Relaxed crystal structures

NaTiO2 (R-3m), relaxed in r2SCAN+rVV10:
{"group": "R-3m", "cell": {"a": 3.001, "c": 16.174}, "sites": [["Na", "3a", 0, 0, 0], ["Ti", "3b", 0, 0, 0.5], ["O", "6c", 0, 0, 0.236]]}

Na5Ti3O8 (R-3m), relaxed in r2SCAN+rVV10:
{"group": "R-3m", "cell": {"a": 6.079, "c": 15.95}, "sites": [["Na", "3a", 0, 0, 0], ["Na", "3b", 0, 0, 0.5], ["Na", "9d", 0.5, 0, 0.5], ["Ti", "9e", 0.5, 0, 0], ["O", "6c", 0, 0, 0.2639], ["O", "18h", 0.1516, 0.8484, 0.5994]]}

TiTaO4 (C2/m), relaxed in r2SCAN+rVV10:
{"group": "C2/m", "cell": {"a": 9.016, "b": 6.655, "c": 7.341, "beta": 113.74}, "sites": [["Ta", "2a", 0, 0, 0], ["Ta", "4i", 0.3299, 0, 0.8188], ["Ti", "2c", 0, 0, 0.5], ["Ti", "4i", 0.3488, 0, 0.3457], ["O", "4i", 0.1081, 0, 0.8098], ["O", "4i", 0.7613, 0, 0.4664], ["O", "4i", 0.4339, 0, 0.1282], ["O", "8j", 0.1621, 0.1989, 0.1646], ["O", "4h", 0, 0.295, 0.5]]}

CoTi2O5 (Cmcm), relaxed in r2SCAN+rVV10:
{"group": "Cmcm", "cell": {"a": 3.714, "b": 9.678, "c": 10.036}, "sites": [["Co", "4c", 0, 0.1912, 0.25], ["Ti", "8f", 0, 0.1338, 0.5676], ["O", "4c", 0, 0.7834, 0.25], ["O", "8f", 0, 0.0471, 0.113], ["O", "8f", 0, 0.3146, 0.0603]]}

Co3Ti2O8 (Imm2), relaxed in r2SCAN+rVV10:
{"group": "Imm2", "cell": {"a": 5.901, "b": 5.717, "c": 7.99}, "sites": [["Co", "2a", 0, 0, 0], ["Co", "4d", 0, 0.2495, 0.3835], ["Ti", "4c", 0.241, 0, 0.6203], ["O", "4d", 0, 0.2725, 0.142], ["O", "4c", 0.2819, 0, 0.8752], ["O", "4d", 0, 0.2255, 0.623], ["O", "4c", 0.2146, 0, 0.3869]]}

K5Ti3O8 (P-1), relaxed in r2SCAN+rVV10:
{"group": "P-1", "cell": {"a": 6.326, "b": 6.135, "c": 8.39, "alpha": 86.14, "beta": 92.06, "gamma": 116.16}, "sites": [["Ti", "1a", 0, 0, 0], ["Ti", "2i", 0.1009, 0.0846, 0.3388], ["K", "1d", 0.5, 0, 0], ["K", "2i", 0.4701, 0.788, 0.3688], ["K", "2i", 0.8364, 0.4707, 0.2944], ["O", "2i", 0.3772, 0.3336, 0.3459], ["O", "2i", 0.1495, 0.8989, 0.172], ["O", "2i", 0.8806, 0.1058, 0.1713], ["O", "2i", 0.0911, 0.8503, 0.5023]]}

K5Ti3O8 (P-1), relaxed in r2SCAN+rVV10:
{"group": "P-1", "cell": {"a": 6.596, "b": 6.641, "c": 8.3, "alpha": 103.85, "beta": 87.93, "gamma": 107.79}, "sites": [["Ti", "1a", 0, 0, 0], ["Ti", "2i", 0.0466, 0.1089, 0.3628], ["K", "1d", 0.5, 0, 0], ["K", "2i", 0.5547, 0.2277, 0.4198], ["K", "2i", 0.0252, 0.5741, 0.2686], ["O", "2i", 0.2051, 0.3787, 0.4373], ["O", "2i", 0.1647, 0.9582, 0.1661], ["O", "2i", 0.8638, 0.1322, 0.1859], ["O", "2i", 0.1759, 0.9573, 0.4924]]}

K5GaTi2O8 (P-1), no spin, relaxed in r2SCAN+rVV10:
{"group": "P-1", "cell": {"a": 6.435, "b": 6.816, "c": 8.17, "alpha": 113.56, "beta": 74.67, "gamma": 110.04}, "sites": [["Ga", "1a", 0, 0, 0], ["Ti", "2i", 0.0371, 0.0637, 0.3428], ["K", "1d", 0.5, 0, 0], ["K", "2i", 0.5422, 0.2556, 0.5093], ["K", "2i", 0.0208, 0.5091, 0.2256], ["O", "2i", 0.2494, 0.3129, 0.3509], ["O", "2i", 0.0746, 0.8354, 0.1054], ["O", "2i", 0.822, 0.0954, 0.2237], ["O", "2i", 0.1668, 0.9177, 0.4406]]}

K5Ti3O8 (P-1), relaxed in r2SCAN+U:
{"group": "P-1", "cell": {"a": 6.623, "b": 6.697, "c": 8.364, "alpha": 104.2, "beta": 86.69, "gamma": 107.74}, "sites": [["Ti", "1a", 0, 0, 0], ["Ti", "2i", 0.0462, 0.106, 0.3611], ["K", "1d", 0.5, 0, 0], ["K", "2i", 0.5569, 0.2311, 0.4269], ["K", "2i", 0.0261, 0.5721, 0.2709], ["O", "2i", 0.2064, 0.374, 0.4318], ["O", "2i", 0.158, 0.9496, 0.1635], ["O", "2i", 0.8638, 0.1326, 0.1891], ["O", "2i", 0.1751, 0.9569, 0.4903]]}
